Relaxed structures: amorphous Hf55Al25Si20 oxide

A learned potential made each cell by melting and quenching, and DFT then relaxed it at 0 K.

A cell of the glass, with its volume free (Al8Hf19O64Si7), relaxed in r2SCAN+rVV10:
98
Lattice="10.4783 0 0 0 10.4783 0 0 0 10.4783" pbc="T T T"
O 9.764 1.184 0.126
O 5.394 5.673 0.164
O 2.767 5.846 0.26
O 6.678 7.877 0.279
O 5.239 2.921 0.411
Al 2.509 7.616 0.555
Hf 0.652 2.51 1.082
O 2.154 1.068 1.228
O 7.403 4.361 1.178
O 7.605 10.422 1.237
Al 5.791 6.878 1.376
O 0.286 4.562 1.613
O 0.354 9.558 1.627
Al 1.834 5.344 1.666
Hf 8.978 5.395 1.68
O 4.204 7.609 1.799
Al 6.098 3.097 1.983
O 1.529 7.046 2.035
O 2.556 4.041 2.53
O 9.184 7.189 2.548
Al 0.196 8.078 2.533
O 5.467 1.478 2.679
O 5.177 4.412 2.676
O 0.086 1.698 2.805
O 7.656 2.448 2.939
O 6.689 6.65 2.951
Hf 7.309 0.253 3.119
Hf 1.335 0.202 3.177
Si 4.325 8.442 3.193
O 5.663 9.385 3.274
O 3.218 9.638 3.294
O 2.801 1.704 3.742
O 9.126 4.576 3.727
Si 2.573 3.3 3.963
Al 8.023 7.485 4.011
O 0.686 8.803 4.012
O 8.363 9.268 4.116
Hf 4.508 0.637 4.168
Si 8.089 3.394 4.203
Hf 5.437 5.392 4.295
O 4.28 7.278 4.352
O 1.104 3.507 4.656
O 3.786 3.849 4.902
O 6.859 4.181 4.859
O 6.469 0.724 4.983
O 9.486 7.01 5.127
O 0.97 0.368 5.229
Hf 0.061 5.268 5.212
O 8.719 2.421 5.331
O 6.851 7.092 5.467
Hf 10.104 9.086 5.742
O 4.399 9.475 5.777
O 1.782 6.065 5.943
O 4.085 1.456 6.084
Hf 0.189 1.977 6.09
O 4.776 5.538 6.339
O 9.278 0.288 6.439
Hf 4.529 7.506 6.449
Hf 7.467 1.138 6.606
O 10.13 4.266 6.743
Hf 4.256 3.453 6.921
Si 4.381 0.116 6.975
Si 7.348 7.286 7.025
O 1.816 2.634 7.112
O 6.206 2.654 7.083
O 8.577 8.324 7.203
O 0.638 8.5 7.415
Si 2.087 6.111 7.524
O 5.864 0.2 7.643
O 5.99 7.859 7.738
O 2.993 7.437 7.844
O 9.926 2.142 8.027
O 7.907 6.077 7.971
O 3.261 10.129 8.005
O 2.887 4.761 8.084
O 0.725 5.88 8.405
Hf 0.855 3.734 8.487
O 5.412 4.283 8.63
Al 1.967 8.954 8.624
O 3.949 2.222 8.716
Hf 9.742 7.405 8.809
O 7.829 0.936 8.892
Hf 5.957 2.042 9.12
O 1.277 0.021 9.358
Si 9.024 2.128 9.408
O 7.692 3.194 9.399
Hf 7.087 5.118 9.644
O 9.074 9.059 9.76
O 0.974 7.967 9.931
Hf 3.202 0.559 10.041
O 9.982 3.44 10.023
Hf 3.946 4.286 10.042
O 5.31 0.327 10.15
Hf 7.036 9.635 10.061
O 2.07 3.288 10.186
O 3.186 9.015 10.247
O 8.913 6.127 10.281
Al 10.448 9.974 10.432

A cell of the glass, with its volume free (Al10Hf19O67Si7), relaxed in r2SCAN+rVV10:
103
Lattice="10.7511 0 0 0 10.7511 0 0 0 10.7511" pbc="T T T"
O 3.975 7.332 0.134
Si 3.853 5.643 0.291
O 3.365 10.663 0.272
O 5.307 5.027 0.61
O 8.592 9.364 0.597
O 6.666 7.415 0.725
Hf 7.4 5.497 0.85
Hf 5.355 0.365 0.934
O 1.081 9.362 0.868
O 5.296 2.362 0.998
O 0.82 1.235 1.061
O 7.512 3.486 1.079
O 2.871 5.427 1.569
Hf 10.23 10.376 1.591
Hf 10.464 2.89 1.729
O 0.177 5.181 1.897
Hf 2.397 10.677 2.076
O 8.672 6.751 2.167
Hf 7.528 8.517 2.222
Al 6.077 3.452 2.305
O 6.627 10.306 2.308
O 9.354 1.36 2.456
O 1.578 3.215 2.48
Si 1.694 4.818 2.458
O 3.275 8.9 2.466
O 4.113 0.716 2.713
O 6.664 5.056 2.899
O 9.081 9.539 3.209
O 0.81 10.433 3.272
O 6.585 2.021 3.351
O 4.448 3.441 3.467
Hf 9.849 6.003 3.516
O 6.201 7.854 3.596
Al 4.897 1.786 3.837
Hf 7.984 0.612 3.898
O 9.776 3.991 3.959
O 1.756 5.419 4.013
Hf 4.171 8.237 4.039
Al 6.302 6.163 4.24
O 4.46 6.208 4.285
O 0.104 7.489 4.42
O 8.243 6.134 4.776
Hf 3.62 4.508 5.016
Hf 0.115 9.61 4.977
O 6.799 10.373 5.13
O 4.315 9.808 5.245
O 2.513 8.108 5.326
O 8.435 2.175 5.408
O 0.398 2.268 5.355
Si 9.8 3.145 5.384
Al 1.481 6.669 5.424
O 4.907 1.443 5.528
O 9.36 10.685 5.572
O 1.716 10.743 5.869
O 6.317 6.615 6.103
Si 5.524 10.69 6.086
O 5.221 4.166 6.158
O 2.869 3.09 6.32
Si 7.938 6.637 6.296
O 2.66 5.688 6.437
O 8.834 7.934 6.62
O 9.77 3.857 6.836
Hf 1.509 1.681 6.932
O 0.395 6.577 6.879
O 0.421 9.075 6.947
Al 4.511 2.522 6.977
Hf 2.92 9.439 6.962
Hf 8.556 1.029 7.194
O 6.433 0.867 7.282
Si 10.264 7.848 7.448
O 5.055 9.673 7.434
O 3.508 1.033 7.531
O 8.06 5.567 7.513
Hf 6.008 5.203 7.853
O 10.436 1.357 8.001
Hf 2.025 5.895 8.34
O 2.724 7.783 8.279
O 5.217 3.335 8.445
O 8.075 2.428 8.651
O 7.913 10.214 8.671
Al 6.012 10.504 8.699
Hf 9.167 4.19 8.802
O 5.591 6.828 8.775
O 2.315 10.089 8.853
O 0.267 5.099 8.966
O 9.982 7.782 9.008
O 1.856 1.952 9.195
Al 3.233 0.832 9.329
O 7.135 4.615 9.538
O 5.052 1.052 9.595
O 3.295 5.082 9.629
Al 0.242 1.599 9.8
Hf 6.431 2.739 10.03
Al 10.497 6.466 10.045
Al 5.564 7.778 10.19
O 5.686 9.499 10.165
Si 8.362 10.511 10.205
O 9.878 0.303 10.315
O 1.373 6.947 10.334
Hf 2.409 8.619 10.259
O 10.152 3.03 10.477
O 9.097 5.615 10.518
O 7.268 0.848 10.738

A cell of the glass, with its volume free (Al8Hf20O66Si7), relaxed in r2SCAN+rVV10:
101
Lattice="10.7914 0 0 0 10.7914 0 0 0 10.7914" pbc="T T T"
O 5.806 8.067 0.019
O 4.05 2.021 0.115
O 2.447 6.539 0.147
Hf 4.851 3.818 0.172
O 7.668 10.164 0.348
Si 6.249 6.602 0.469
O 6.782 3.157 0.611
O 2.623 4.043 0.598
O 10.341 6.204 0.813
O 3.197 8.928 0.78
O 10.723 10.62 0.834
Hf 5.705 9.99 0.889
O 0.672 2.33 1.11
O 5.052 5.729 1.056
O 7.636 6.443 1.302
Si 2.628 7.556 1.394
Al 9.016 10.538 1.396
O 8.701 1.407 1.99
Al 7.083 2.13 2.038
Hf 2.656 2.416 2.033
O 1.078 7.875 2.019
O 2.483 0.423 2.125
O 5.846 0.881 2.07
O 4.382 3.682 2.259
Si 0.078 6.524 2.291
O 9.471 9.249 2.441
O 3.403 6.961 2.634
O 5.176 9.263 2.609
O 9.307 4.202 2.717
Hf 0.812 9.919 2.658
Al 4.347 5.547 2.807
Hf 10.291 2.53 2.871
O 1.075 5.499 2.993
Hf 7.862 5.488 3.182
O 9.636 6.824 3.302
O 7.051 3.192 3.475
Hf 4.051 10.573 3.539
O 0.011 0.654 3.593
O 1.372 3.046 3.606
O 5.893 5.362 3.566
O 3.849 1.811 3.878
Al 9.075 8.449 3.987
O 2.374 9.565 4.017
Hf 5.138 3.3 4.23
O 3.539 4.779 4.331
O 7.54 7.385 4.376
O 8.267 9.964 4.643
Hf 1.669 4.792 4.741
O 10.711 9.109 4.658
O 9.495 2.207 4.973
O 8.061 5.066 5.255
O 6.465 1.651 5.381
O 4.88 10.168 5.361
Hf 10.056 0.223 5.464
O 1.102 6.586 5.566
Hf 7.87 3.081 5.699
Hf 1.818 8.548 5.705
Si 7.747 6.599 5.808
Hf 6.837 10.566 5.823
O 3.588 7.853 5.9
O 5.461 3.866 6.151
O 9.134 7.212 6.305
O 0.915 0.429 6.462
O 2.339 3.99 6.847
Al 4.401 9.098 6.812
O 10.708 4.729 6.929
O 6.59 6.598 6.916
Al 10.625 6.565 6.913
O 8.504 0.187 7.003
O 0.576 8.272 7.305
O 6.175 9.405 7.418
O 2.945 9.978 7.405
O 8.011 3.195 7.586
Hf 4.243 3.701 7.638
Al 2.108 0.822 7.718
Si 0.987 3.932 7.853
O 3.724 1.76 7.969
O 0.896 2.388 8.37
O 4.254 8.085 8.484
Hf 6.2 7.61 8.575
O 10.116 6.934 8.796
Si 0.044 8.45 8.832
O 10.088 9.862 9.044
Hf 8.115 10.35 8.968
O 6.627 0.978 9.128
O 5.592 3.177 9.092
O 1.206 4.883 9.172
O 7.929 8.333 9.175
O 3.787 4.89 9.326
O 1.882 0.293 9.436
Al 4.863 1.341 9.405
Hf 7.721 2.817 9.473
Hf 3.001 9.308 9.551
O 9.121 1.353 9.759
O 6.723 5.933 9.813
O 1.266 8.411 9.824
O 9.028 4.282 9.931
O 4.625 10.473 10.009
Hf 0.287 1.218 10.237
Si 2.399 5.12 10.225
Hf 8.946 6.134 10.257
